Relaxed structures: P4/mmm TiAl(001) on F-43m InSb(110)

15 cells of TiAl(001) on 4 of InSb(110), with [130] along [1-10]; the film is strained by +4.0% and −1.9% in the plane and −1.2% along its normal. The learned potential PET-MAD placed the film on the substrate, for up to three pairs of terminations. DFT then relaxed up to 6 Å on each side of the interface, with the rest of the substrate held and the rest of the film rigid, and the same atoms of each slab alone.

The interface (45 Al, 40 In, 40 Sb and 45 Ti atoms), relaxed in r2SCAN+rVV10:
170
Lattice="-9.2313 0 0 -4.6157 -13.055 0 0 0 48" pbc="T T F"
Sb -9.231 -7.957 7.435
Sb -4.616 -7.957 7.435
Sb -9.231 -1.43 7.435
Sb -4.616 -1.43 7.435
In -11.542 -9.321 8.253
In -6.926 -9.321 8.253
In -6.926 -2.793 8.253
In -2.311 -2.793 8.253
In -9.225 -6.583 9.936
In -4.609 -6.583 9.936
In -9.225 -0.055 9.936
In -4.609 -0.055 9.936
Sb -11.533 -11.472 10.031
Sb -6.917 -11.472 10.031
Sb -6.917 -4.945 10.031
Sb -2.302 -4.945 10.031
In -11.539 -9.791 12.305
In -6.923 -9.791 12.305
Sb -9.231 -8.159 12.305
Sb -4.616 -8.159 12.305
In -6.923 -3.264 12.305
In -2.308 -3.264 12.305
Sb -9.231 -1.632 12.305
Sb -4.616 -1.632 12.305
Sb -11.539 -11.423 14.613
Sb -6.923 -11.423 14.613
In -9.231 -6.528 14.613
In -4.616 -6.528 14.613
Sb -6.923 -4.896 14.613
Sb -2.308 -4.896 14.613
In -4.616 0 14.613
In 0 0 14.613
In -11.539 -9.791 16.921
In -6.923 -9.791 16.921
Sb -9.231 -8.159 16.921
Sb -4.616 -8.159 16.921
In -6.923 -3.264 16.921
In -2.308 -3.264 16.921
Sb -9.231 -1.632 16.921
Sb -4.616 -1.632 16.921
Sb -11.539 -11.423 19.228
Sb -6.923 -11.423 19.228
In -9.231 -6.528 19.228
In -4.616 -6.528 19.228
Sb -6.923 -4.896 19.228
Sb -2.308 -4.896 19.228
In -4.616 0 19.228
In 0 0 19.228
In -11.539 -9.791 21.536
In -6.923 -9.791 21.536
Sb -9.231 -8.159 21.536
Sb -4.616 -8.159 21.536
In -6.923 -3.264 21.536
In -2.308 -3.264 21.536
Sb -9.231 -1.632 21.536
Sb -4.616 -1.632 21.536
Sb -11.539 -11.423 23.844
Sb -6.923 -11.423 23.844
In -9.231 -6.528 23.844
In -4.616 -6.528 23.844
Sb -6.923 -4.896 23.844
Sb -2.308 -4.896 23.844
In -4.616 0 23.844
In 0 0 23.844
Sb -9.137 -8.328 26.035
In -6.862 -3.084 25.971
In -11.636 -9.639 26.066
Sb -4.797 -8.133 26.099
Sb -4.47 -1.626 26.138
Sb -9.192 -1.516 26.164
In -6.891 -10.09 26.281
In -2.135 -3.394 26.333
In -8.648 -0.054 28.533
In -8.358 -7.58 28.579
In -5.27 -7.028 28.622
In -5.486 -0.594 28.57
Sb -6.945 -11.818 28.659
Sb -10.736 -4.985 28.717
Sb -12.2 -10.193 28.781
Sb -6.732 -3.535 28.787
Ti -11.378 -12.046 30.72
Ti -4.987 -11.123 30.704
Ti -8.719 -4.186 30.732
Ti -8.586 -12.821 30.813
Ti -7.694 -10.162 30.798
Ti -10.465 -9.369 30.819
Ti -4.029 -8.538 30.848
Ti -3.175 -5.914 30.811
Ti -4.942 -2.436 30.825
Ti -7.702 -1.617 30.764
Ti -1.262 -0.676 30.76
Ti -6.857 -7.611 30.916
Ti -9.685 -6.732 30.886
Ti -5.897 -5.098 30.85
Ti -2.201 -3.313 30.852
Al -13.251 -12.873 32.686
Al -6.779 -11.978 32.715
Al -9.574 -11.117 32.709
Al -12.332 -10.291 32.71
Al -5.867 -9.404 32.74
Al -11.452 -7.654 32.75
Al -4.054 -4.165 32.739
Al -6.826 -3.302 32.73
Al -9.572 -2.419 32.704
Al -3.105 -1.543 32.715
Al -5.875 -0.677 32.708
Al -8.69 -8.506 32.76
Al -4.952 -6.786 32.769
Al -7.78 -5.87 32.759
Al -10.535 -5.017 32.763
Ti -8.651 -12.856 34.698
Ti -11.425 -12.007 34.709
Ti -4.956 -11.14 34.723
Ti -7.726 -10.255 34.715
Ti -10.502 -9.401 34.713
Ti -4.037 -8.533 34.714
Ti -6.816 -7.642 34.712
Ti -9.599 -6.77 34.72
Ti -3.136 -5.902 34.734
Ti -5.902 -5.026 34.718
Ti -8.669 -4.148 34.735
Ti -2.197 -3.281 34.709
Ti -4.962 -2.412 34.706
Ti -7.732 -1.55 34.707
Ti -1.261 -0.68 34.708
Al -13.275 -12.866 36.722
Al -6.813 -11.995 36.722
Al -9.582 -11.125 36.722
Al -12.352 -10.255 36.722
Al -5.89 -9.384 36.722
Al -8.659 -8.514 36.722
Al -11.428 -7.643 36.722
Al -4.966 -6.773 36.722
Al -7.736 -5.903 36.722
Al -10.505 -5.032 36.722
Al -4.043 -4.162 36.722
Al -6.813 -3.292 36.722
Al -9.582 -2.421 36.722
Al -3.12 -1.551 36.722
Al -5.89 -0.681 36.722
Ti -8.657 -12.864 38.732
Ti -11.427 -11.994 38.732
Ti -4.965 -11.123 38.732
Ti -7.734 -10.253 38.732
Ti -10.504 -9.383 38.732
Ti -4.042 -8.512 38.732
Ti -6.811 -7.642 38.732
Ti -9.58 -6.772 38.732
Ti -3.118 -5.901 38.732
Ti -5.888 -5.031 38.732
Ti -8.657 -4.161 38.732
Ti -2.195 -3.29 38.732
Ti -4.965 -2.42 38.732
Ti -7.734 -1.55 38.732
Ti -1.272 -0.679 38.732
Al -13.274 -12.862 40.621
Al -6.812 -11.992 40.621
Al -9.582 -11.122 40.621
Al -12.351 -10.251 40.621
Al -5.889 -9.381 40.621
Al -8.659 -8.511 40.621
Al -11.428 -7.64 40.621
Al -4.966 -6.77 40.621
Al -7.735 -5.9 40.621
Al -10.505 -5.029 40.621
Al -4.043 -4.159 40.621
Al -6.812 -3.289 40.621
Al -9.582 -2.418 40.621
Al -3.12 -1.548 40.621
Al -5.889 -0.678 40.621

The strained slab of P4/mmm TiAl(001) alone (45 Al and 45 Ti atoms), relaxed in r2SCAN+rVV10:
90
Lattice="-9.2313 0 0 -4.6157 -13.055 0 0 0 23.04" pbc="T T F"
Ti -8.656 -12.863 6.584
Ti -11.426 -11.993 6.584
Ti -4.963 -11.123 6.584
Ti -7.733 -10.252 6.584
Ti -10.502 -9.381 6.584
Ti -4.04 -8.511 6.584
Ti -6.81 -7.64 6.584
Ti -9.579 -6.771 6.584
Ti -3.118 -5.902 6.584
Ti -5.888 -5.032 6.584
Ti -8.657 -4.161 6.584
Ti -2.195 -3.29 6.584
Ti -4.964 -2.419 6.583
Ti -7.734 -1.549 6.584
Ti -1.271 -0.678 6.584
Al -13.272 -12.863 8.496
Al -6.81 -11.993 8.496
Al -9.579 -11.123 8.496
Al -12.349 -10.252 8.496
Al -5.887 -9.382 8.496
Al -8.656 -8.512 8.496
Al -11.425 -7.641 8.496
Al -4.963 -6.771 8.496
Al -7.733 -5.901 8.497
Al -10.503 -5.03 8.496
Al -4.041 -4.16 8.496
Al -6.81 -3.29 8.496
Al -9.579 -2.42 8.496
Al -3.118 -1.549 8.496
Al -5.887 -0.679 8.496
Ti -8.656 -12.864 10.516
Ti -11.425 -11.993 10.516
Ti -4.964 -11.123 10.516
Ti -7.733 -10.252 10.516
Ti -10.502 -9.382 10.516
Ti -4.041 -8.512 10.516
Ti -6.81 -7.641 10.516
Ti -9.579 -6.771 10.516
Ti -3.117 -5.901 10.516
Ti -5.887 -5.03 10.516
Ti -8.656 -4.16 10.516
Ti -2.195 -3.29 10.516
Ti -4.964 -2.42 10.516
Ti -7.733 -1.549 10.516
Ti -1.271 -0.679 10.516
Al -13.272 -12.864 12.507
Al -6.81 -11.993 12.507
Al -9.579 -11.123 12.507
Al -12.349 -10.253 12.507
Al -5.887 -9.383 12.507
Al -8.656 -8.512 12.507
Al -11.425 -7.642 12.507
Al -4.963 -6.771 12.507
Al -7.733 -5.901 12.507
Al -10.502 -5.031 12.507
Al -4.04 -4.16 12.507
Al -6.81 -3.29 12.507
Al -9.579 -2.42 12.507
Al -3.117 -1.549 12.507
Al -5.887 -0.679 12.507
Ti -8.654 -12.862 14.517
Ti -11.424 -11.992 14.517
Ti -4.962 -11.122 14.517
Ti -7.731 -10.251 14.517
Ti -10.501 -9.381 14.517
Ti -4.039 -8.511 14.517
Ti -6.808 -7.64 14.517
Ti -9.577 -6.77 14.517
Ti -3.115 -5.9 14.517
Ti -5.885 -5.029 14.517
Ti -8.654 -4.159 14.517
Ti -2.192 -3.289 14.517
Ti -4.962 -2.418 14.517
Ti -7.731 -1.548 14.517
Ti -1.269 -0.678 14.517
Al -13.271 -12.861 16.406
Al -6.809 -11.99 16.406
Al -9.579 -11.12 16.406
Al -12.348 -10.25 16.406
Al -5.886 -9.379 16.406
Al -8.655 -8.509 16.406
Al -11.425 -7.639 16.406
Al -4.963 -6.768 16.406
Al -7.732 -5.898 16.406
Al -10.502 -5.028 16.406
Al -4.04 -4.157 16.406
Al -6.809 -3.287 16.406
Al -9.579 -2.417 16.406
Al -3.117 -1.546 16.406
Al -5.886 -0.676 16.406

The interface (45 Al, 40 In, 40 Sb and 45 Ti atoms), relaxed in r2SCAN+rVV10:
170
Lattice="-9.2313 0 0 -4.6157 -13.055 0 0 0 48" pbc="T T F"
Sb -9.231 -7.957 7.321
Sb -4.616 -7.957 7.321
Sb -9.231 -1.43 7.321
Sb -4.616 -1.43 7.321
In -11.542 -9.321 8.138
In -6.926 -9.321 8.138
In -6.926 -2.793 8.138
In -2.311 -2.793 8.138
In -9.225 -6.583 9.822
In -4.609 -6.583 9.822
In -9.225 -0.055 9.822
In -4.609 -0.055 9.822
Sb -11.533 -11.472 9.916
Sb -6.917 -11.472 9.916
Sb -6.917 -4.945 9.916
Sb -2.302 -4.945 9.916
In -11.539 -9.791 12.19
In -6.923 -9.791 12.19
Sb -9.231 -8.159 12.19
Sb -4.616 -8.159 12.19
In -6.923 -3.264 12.19
In -2.308 -3.264 12.19
Sb -9.231 -1.632 12.19
Sb -4.616 -1.632 12.19
Sb -11.539 -11.423 14.498
Sb -6.923 -11.423 14.498
In -9.231 -6.528 14.498
In -4.616 -6.528 14.498
Sb -6.923 -4.896 14.498
Sb -2.308 -4.896 14.498
In -4.616 0 14.498
In 0 0 14.498
In -11.539 -9.791 16.806
In -6.923 -9.791 16.806
Sb -9.231 -8.159 16.806
Sb -4.616 -8.159 16.806
In -6.923 -3.264 16.806
In -2.308 -3.264 16.806
Sb -9.231 -1.632 16.806
Sb -4.616 -1.632 16.806
Sb -11.539 -11.423 19.114
Sb -6.923 -11.423 19.114
In -9.231 -6.528 19.114
In -4.616 -6.528 19.114
Sb -6.923 -4.896 19.114
Sb -2.308 -4.896 19.114
In -4.616 0 19.114
In 0 0 19.114
In -11.539 -9.791 21.422
In -6.923 -9.791 21.422
Sb -9.231 -8.159 21.422
Sb -4.616 -8.159 21.422
In -6.923 -3.264 21.422
In -2.308 -3.264 21.422
Sb -9.231 -1.632 21.422
Sb -4.616 -1.632 21.422
Sb -11.539 -11.423 23.73
Sb -6.923 -11.423 23.73
In -9.231 -6.528 23.73
In -4.616 -6.528 23.73
Sb -6.923 -4.896 23.73
Sb -2.308 -4.896 23.73
In -4.616 0 23.73
In 0 0 23.73
Sb -4.65 -1.692 25.944
In -11.537 -9.723 25.985
Sb -9.18 -8.189 26.014
In -2.339 -3.223 25.954
Sb -9.217 -1.699 25.991
In -6.875 -9.876 26.134
Sb -4.629 -8.118 26.062
In -6.924 -3.384 26.119
Sb -11.418 -11.5 28.179
In -9.525 -6.804 28.418
Sb -2.236 -4.569 28.435
In -4.777 -0.442 28.426
In -8.943 -0.318 28.414
In -4.487 -6.631 28.512
Sb -7.098 -4.942 28.554
Sb -6.724 -11.261 28.711
Al -11.256 -11.336 30.837
Al -10.275 -8.709 30.85
Al -1.968 -2.807 30.802
Al -4.769 -1.809 30.821
Al -8.411 -12.273 30.892
Al -4.824 -10.542 30.91
Al -7.517 -9.656 30.893
Al -3.89 -7.923 30.876
Al -5.706 -4.435 30.94
Al -8.392 -3.632 30.889
Al -7.561 -0.98 30.879
Al -1.032 -0.16 30.898
Al -6.582 -7.074 30.992
Al -2.938 -5.348 30.991
Al -9.353 -6.22 31.056
Ti -9.388 -10.515 32.738
Ti -2.877 -1 32.74
Ti -13.086 -12.288 32.796
Ti -12.164 -9.65 32.758
Ti -10.295 -4.457 32.828
Ti -3.855 -3.552 32.78
Ti -6.617 -2.676 32.814
Ti -9.364 -1.891 32.837
Ti -5.685 -0.057 32.783
Ti -6.615 -11.436 32.853
Ti -5.692 -8.823 32.853
Ti -8.434 -7.953 32.88
Ti -11.231 -7.072 32.866
Ti -4.77 -6.186 32.864
Ti -7.5 -5.326 32.877
Al -8.461 -12.289 34.804
Al -11.225 -11.405 34.803
Al -4.753 -10.555 34.821
Al -7.537 -9.689 34.834
Al -10.307 -8.819 34.825
Al -3.835 -7.946 34.831
Al -6.598 -7.07 34.844
Al -9.377 -6.194 34.837
Al -2.922 -5.312 34.826
Al -5.673 -4.434 34.83
Al -8.448 -3.575 34.832
Al -1.998 -2.707 34.818
Al -4.759 -1.826 34.807
Al -7.528 -0.961 34.812
Al -1.064 -0.118 34.819
Ti -13.069 -12.286 36.785
Ti -6.607 -11.415 36.785
Ti -9.376 -10.545 36.785
Ti -12.145 -9.675 36.785
Ti -5.684 -8.805 36.785
Ti -8.453 -7.934 36.785
Ti -11.222 -7.064 36.785
Ti -4.76 -6.194 36.785
Ti -7.53 -5.323 36.785
Ti -10.299 -4.453 36.785
Ti -3.837 -3.583 36.785
Ti -6.607 -2.712 36.785
Ti -9.376 -1.842 36.785
Ti -2.914 -0.971 36.785
Ti -5.684 -0.101 36.785
Al -8.454 -12.284 38.784
Al -11.223 -11.413 38.784
Al -4.761 -10.543 38.784
Al -7.531 -9.673 38.784
Al -10.3 -8.802 38.784
Al -3.838 -7.932 38.784
Al -6.608 -7.062 38.784
Al -9.377 -6.191 38.784
Al -2.915 -5.321 38.784
Al -5.685 -4.451 38.784
Al -8.454 -3.58 38.784
Al -1.992 -2.71 38.784
Al -4.762 -1.84 38.784
Al -7.531 -0.969 38.784
Al -1.069 -0.099 38.784
Ti -13.073 -12.287 40.679
Ti -6.611 -11.416 40.679
Ti -9.38 -10.546 40.679
Ti -12.149 -9.675 40.679
Ti -5.688 -8.805 40.679
Ti -8.457 -7.935 40.679
Ti -11.226 -7.064 40.679
Ti -4.764 -6.194 40.679
Ti -7.534 -5.324 40.679
Ti -10.303 -4.454 40.679
Ti -3.841 -3.583 40.679
Ti -6.611 -2.713 40.679
Ti -9.38 -1.843 40.679
Ti -2.918 -0.972 40.679
Ti -5.688 -0.102 40.679

The strained slab of P4/mmm TiAl(001) alone (45 Al and 45 Ti atoms), relaxed in r2SCAN+rVV10:
90
Lattice="-9.2313 0 0 -4.6157 -13.055 0 0 0 23.04" pbc="T T F"
Al -8.446 -12.297 6.599
Al -11.216 -11.427 6.599
Al -4.754 -10.556 6.599
Al -7.523 -9.686 6.599
Al -10.293 -8.816 6.598
Al -3.831 -7.945 6.598
Al -6.6 -7.075 6.598
Al -9.37 -6.205 6.598
Al -2.908 -5.334 6.598
Al -5.677 -4.464 6.598
Al -8.446 -3.594 6.598
Al -1.984 -2.723 6.598
Al -4.754 -1.853 6.598
Al -7.523 -0.983 6.598
Al -1.061 -0.112 6.598
Ti -13.062 -12.297 8.461
Ti -6.6 -11.427 8.461
Ti -9.37 -10.556 8.461
Ti -12.139 -9.686 8.461
Ti -5.677 -8.816 8.461
Ti -8.447 -7.945 8.461
Ti -11.216 -7.075 8.461
Ti -4.754 -6.205 8.461
Ti -7.523 -5.334 8.461
Ti -10.293 -4.464 8.461
Ti -3.831 -3.594 8.462
Ti -6.6 -2.723 8.461
Ti -9.369 -1.853 8.461
Ti -2.907 -0.983 8.461
Ti -5.677 -0.112 8.461
Al -8.446 -12.297 10.515
Al -11.216 -11.427 10.515
Al -4.754 -10.556 10.515
Al -7.523 -9.686 10.515
Al -10.293 -8.816 10.516
Al -3.831 -7.945 10.516
Al -6.6 -7.075 10.516
Al -9.37 -6.205 10.516
Al -2.908 -5.334 10.516
Al -5.677 -4.464 10.516
Al -8.446 -3.594 10.516
Al -1.984 -2.723 10.516
Al -4.754 -1.853 10.516
Al -7.523 -0.983 10.516
Al -1.061 -0.112 10.516
Ti -13.062 -12.297 12.514
Ti -6.6 -11.427 12.514
Ti -9.37 -10.556 12.514
Ti -12.139 -9.686 12.514
Ti -5.677 -8.816 12.514
Ti -8.446 -7.945 12.514
Ti -11.216 -7.075 12.514
Ti -4.754 -6.205 12.514
Ti -7.523 -5.334 12.514
Ti -10.293 -4.464 12.514
Ti -3.831 -3.594 12.514
Ti -6.6 -2.723 12.514
Ti -9.37 -1.853 12.514
Ti -2.908 -0.983 12.514
Ti -5.677 -0.112 12.514
Al -8.447 -12.295 14.512
Al -11.217 -11.425 14.512
Al -4.755 -10.554 14.512
Al -7.524 -9.684 14.512
Al -10.294 -8.813 14.512
Al -3.832 -7.943 14.512
Al -6.601 -7.073 14.512
Al -9.371 -6.202 14.512
Al -2.909 -5.332 14.512
Al -5.678 -4.462 14.512
Al -8.448 -3.591 14.512
Al -1.986 -2.721 14.512
Al -4.755 -1.851 14.512
Al -7.524 -0.981 14.512
Al -1.062 -0.11 14.512
Ti -13.066 -12.298 16.408
Ti -6.604 -11.427 16.408
Ti -9.374 -10.557 16.408
Ti -12.143 -9.687 16.408
Ti -5.681 -8.816 16.408
Ti -8.45 -7.946 16.408
Ti -11.22 -7.076 16.408
Ti -4.758 -6.205 16.408
Ti -7.527 -5.335 16.408
Ti -10.297 -4.465 16.408
Ti -3.835 -3.594 16.408
Ti -6.604 -2.724 16.408
Ti -9.374 -1.854 16.408
Ti -2.912 -0.983 16.408
Ti -5.681 -0.113 16.408
